Relaxed point defects in CdAlSbSe (R3m)

Each is one defect in a periodic cell, named by the atoms that it adds and removes. Nearby atoms may have rearranged, and its site needn't be the most stable one. Unless it was free, the lattice is the bulk crystal's, which may come from another functional.

B in place of one Cd atom (Al12BCd11Sb12Se12, charge -1), loosely relaxed in r2SCAN:
48
Lattice="-8.6993 2.5113 -7.0821 -2.1748 -8.7895 -7.0821 -10.8742 1.2556 7.0821" pbc="T T T"
Al -10.853 -3.723 -10.793
Sb -12.981 -5.045 -9.865
Sb -8.708 -5.007 -9.804
Cd -7.606 -0.755 -7.544
B -8.497 1.289 -7.256
Cd -17.441 -5.101 -7.055
Cd -13.049 -5.11 -7.071
Cd -10.937 -1.306 -7.083
Cd -8.729 -5.155 -7.024
Se -10.486 1.283 -6.273
Se -6.458 -6.277 -6.058
Se -20.001 -5.42 -6.062
Se -13.074 -2.572 -6.057
Se -17.378 -2.549 -6.085
Se -15.201 -6.31 -5.952
Se -8.818 -2.663 -6.035
Se -10.928 -6.37 -5.906
Al -4.303 -2.477 -3.768
Al -10.729 1.267 -3.774
Al -6.59 1.33 -3.757
Al -17.361 -2.603 -3.655
Al -15.14 1.222 -3.696
Al -6.479 -6.306 -3.637
Al -8.689 -2.588 -3.63
Al -13.021 -2.547 -3.623
Al -15.135 -6.338 -3.479
Al -10.904 -6.37 -3.442
Sb -17.3 -0.078 -2.897
Sb -12.928 0.013 -2.855
Sb -4.386 0.032 -2.855
Sb -6.45 -3.776 -2.801
Sb -2.148 -3.744 -2.802
Sb -8.641 -0.05 -2.8
Sb -8.64 -7.59 -2.75
Sb -15.181 -3.785 -2.689
Sb -10.858 -3.812 -2.693
Cd -4.149 0.055 -0.078
Cd -6.518 -3.775 -0.013
Cd -13.109 0.002 -0.021
Cd -8.624 -0.018 0.004
Cd -10.958 -3.808 0.11
Cd -15.147 -3.546 0.12
Se -15.391 -1.03 0.933
Se -13.136 -5.022 0.993
Se -10.87 -1.215 0.964
Se -6.377 -1.235 0.959
Al -10.795 -1.282 3.384
Sb -10.836 1.072 4.712

B in place of one Cd atom (Al12BCd11Sb12Se12, atomic moments summing to 0.4 μB), loosely relaxed in r2SCAN:
48
Lattice="-8.6993 2.5113 -7.0821 -2.1748 -8.7895 -7.0821 -10.8742 1.2556 7.0821" pbc="T T T"
Al -10.891 -3.725 -10.825
Sb -13.017 -5.018 -9.869
Sb -8.753 -5 -9.852
B -8.729 1.641 -7.273
Cd -13.051 -5.053 -7.074
Cd -8.754 -5.094 -7.055
Cd -17.396 -4.984 -7.067
Cd -15.218 -1.256 -7.083
Cd -10.842 -1.311 -7.128
Cd -6.578 -1.245 -7.115
Se -10.516 1.312 -6.331
Se -6.496 -6.252 -6.079
Se -8.706 -2.558 -6.068
Se -17.415 -2.497 -6.055
Se -13.034 -2.516 -6.077
Se -15.218 -6.278 -5.965
Se -10.936 -6.315 -5.915
Al -10.764 1.31 -3.779
Al -6.68 1.333 -3.77
Al -6.514 -6.298 -3.653
Al -4.358 -2.481 -3.689
Al -15.196 1.228 -3.673
Al -17.398 -2.56 -3.626
Al -8.716 -2.556 -3.64
Al -13.032 -2.525 -3.648
Al -15.198 -6.3 -3.503
Al -10.925 -6.324 -3.449
Sb -12.959 0.032 -2.881
Sb -4.453 0.061 -2.899
Sb -8.678 -7.57 -2.758
Sb -6.511 -3.776 -2.789
Sb -2.195 -3.759 -2.809
Sb -17.379 -0.03 -2.809
Sb -8.709 -0.031 -2.773
Sb -15.203 -3.754 -2.724
Sb -10.881 -3.775 -2.705
Cd -12.995 0.063 -0.062
Cd -4.279 0.085 -0.105
Cd -8.663 0.018 0.031
Cd -10.97 -3.757 0.097
Cd -15.111 -3.733 0.069
Se -17.808 2.628 0.777
Se -13.053 -5.146 0.965
Se -15.219 -1.171 0.964
Se -10.863 -1.206 1.05
Se -6.434 -1.233 0.978
Al -10.873 -1.255 3.48
Sb -10.896 1.14 4.704

B in place of one Cd atom (Al12BCd11Sb12Se12, charge +1), relaxed in HSE06:
48
Lattice="-8.6993 2.5113 -7.0821 -2.1748 -8.7895 -7.0821 -10.8742 1.2556 7.0821" pbc="T T T"
Al -10.885 -3.922 -10.819
Sb -13.06 -5.047 -9.844
Sb -8.704 -5.039 -9.822
Cd -10.79 -1.266 -7.205
Cd -4.355 -5.087 -7.109
Cd -17.394 -5.006 -7.054
Cd -15.182 -1.249 -7.093
Cd -6.582 -1.222 -7.108
Cd -8.781 -5.085 -7.017
Cd -13.047 -5.043 -7.045
B -8.721 2.481 -6.958
Se -10.498 1.457 -6.297
Se -6.535 -6.295 -6.074
Se -17.382 -2.517 -6.052
Se -12.984 -2.482 -6.109
Se -8.706 -2.537 -6.075
Se -15.215 -6.312 -5.991
Se -10.951 -6.343 -5.918
Al -10.775 1.295 -3.767
Al -13.028 -2.5 -3.679
Al -4.363 -2.532 -3.73
Al -15.189 1.243 -3.676
Al -6.652 1.302 -3.735
Al -6.533 -6.295 -3.639
Al -17.404 -2.529 -3.623
Al -8.706 -2.534 -3.641
Al -15.214 -6.302 -3.533
Al -10.917 -6.319 -3.454
Sb -2.196 -3.856 -2.911
Sb -12.968 0.03 -2.878
Sb -4.426 0.005 -2.911
Sb -15.199 -3.755 -2.789
Sb -6.519 -3.778 -2.794
Sb -17.364 -0.007 -2.785
Sb -8.71 -0.022 -2.76
Sb -8.686 -7.568 -2.74
Sb -10.884 -3.763 -2.741
Cd -12.994 0.01 -0.063
Cd -4.309 0.058 -0.125
Cd -10.862 -3.815 0.028
Cd -8.702 -0.021 0.039
Se -13.056 -5.51 0.831
Se -17.813 2.735 0.83
Se -15.226 -1.263 0.92
Se -6.45 -1.237 0.975
Se -10.886 -1.264 1.087
Al -10.877 -1.259 3.545
Sb -10.908 1.218 4.767

B in place of one Cd atom (Al12BCd11Sb12Se12, atomic moments summing to 0.5 μB), relaxed in HSE06:
48
Lattice="-8.6993 2.5113 -7.0821 -2.1748 -8.7895 -7.0821 -10.8742 1.2556 7.0821" pbc="T T T"
Al -10.878 -3.897 -10.827
Sb -13.053 -5.041 -9.855
Sb -8.698 -5.031 -9.834
Cd -10.821 -1.22 -7.173
Cd -4.328 -5.086 -7.085
Cd -15.2 -1.249 -7.083
Cd -6.567 -1.228 -7.091
Cd -8.77 -5.069 -7.022
Cd -17.418 -5.03 -7.036
Cd -13.049 -5.031 -7.046
B -8.707 2.495 -6.964
Se -10.5 1.466 -6.295
Se -6.53 -6.29 -6.08
Se -17.392 -2.516 -6.059
Se -13.002 -2.482 -6.101
Se -8.711 -2.52 -6.078
Se -15.21 -6.3 -5.991
Se -10.938 -6.322 -5.941
Al -10.796 1.292 -3.779
Al -6.635 1.304 -3.75
Al -13.028 -2.499 -3.672
Al -4.355 -2.521 -3.718
Al -15.195 1.255 -3.671
Al -6.531 -6.288 -3.649
Al -17.397 -2.52 -3.632
Al -8.707 -2.523 -3.646
Al -15.199 -6.298 -3.539
Al -10.921 -6.313 -3.482
Sb -2.187 -3.842 -2.895
Sb -12.974 0.035 -2.866
Sb -4.417 0.018 -2.897
Sb -15.198 -3.752 -2.777
Sb -6.518 -3.77 -2.794
Sb -17.368 0.002 -2.779
Sb -8.712 -0.005 -2.771
Sb -8.689 -7.553 -2.741
Sb -10.88 -3.761 -2.738
Cd -4.296 0.026 -0.095
Cd -13 0.024 -0.047
Cd -8.702 -0.008 0.039
Cd -10.894 -3.797 0.05
Se -13.042 -5.5 0.827
Se -17.805 2.744 0.823
Se -15.222 -1.26 0.936
Se -6.47 -1.237 0.983
Se -10.884 -1.244 1.089
Al -10.873 -1.236 3.539
Sb -10.893 1.236 4.743

B in place of one Cd atom (Al12BCd11Sb12Se12, charge -1), relaxed in HSE06:
48
Lattice="-8.6993 2.5113 -7.0821 -2.1748 -8.7895 -7.0821 -10.8742 1.2556 7.0821" pbc="T T T"
Al -10.859 -3.714 -10.796
Sb -12.978 -5.048 -9.866
Sb -8.714 -4.999 -9.814
Cd -7.578 -0.759 -7.537
B -8.486 1.29 -7.251
Cd -13.049 -5.112 -7.07
Cd -10.937 -1.301 -7.091
Cd -17.441 -5.097 -7.049
Cd -8.727 -5.148 -7.026
Se -10.48 1.273 -6.27
Se -6.462 -6.278 -6.058
Se -20.002 -5.405 -6.056
Se -13.07 -2.573 -6.062
Se -17.382 -2.542 -6.087
Se -8.823 -2.655 -6.039
Se -10.926 -6.371 -5.911
Se -15.203 -6.312 -5.946
Al -4.309 -2.475 -3.758
Al -10.725 1.261 -3.767
Al -6.596 1.338 -3.751
Al -17.361 -2.599 -3.655
Al -15.141 1.221 -3.695
Al -6.476 -6.309 -3.631
Al -8.693 -2.591 -3.63
Al -13.022 -2.549 -3.624
Al -15.13 -6.345 -3.467
Al -10.898 -6.376 -3.441
Sb -17.313 -0.071 -2.914
Sb -12.928 0.011 -2.857
Sb -4.385 0.037 -2.855
Sb -6.456 -3.777 -2.802
Sb -2.153 -3.738 -2.8
Sb -8.639 -0.054 -2.798
Sb -8.635 -7.594 -2.746
Sb -15.182 -3.787 -2.696
Sb -10.861 -3.816 -2.698
Cd -4.145 0.056 -0.078
Cd -6.516 -3.774 -0.013
Cd -13.109 0.002 -0.023
Cd -8.633 -0.022 0.005
Cd -10.959 -3.81 0.106
Cd -15.152 -3.546 0.112
Se -15.385 -1.034 0.939
Se -13.134 -5.013 0.989
Se -10.875 -1.22 0.964
Se -6.38 -1.235 0.955
Al -10.809 -1.286 3.386
Sb -10.824 1.053 4.711
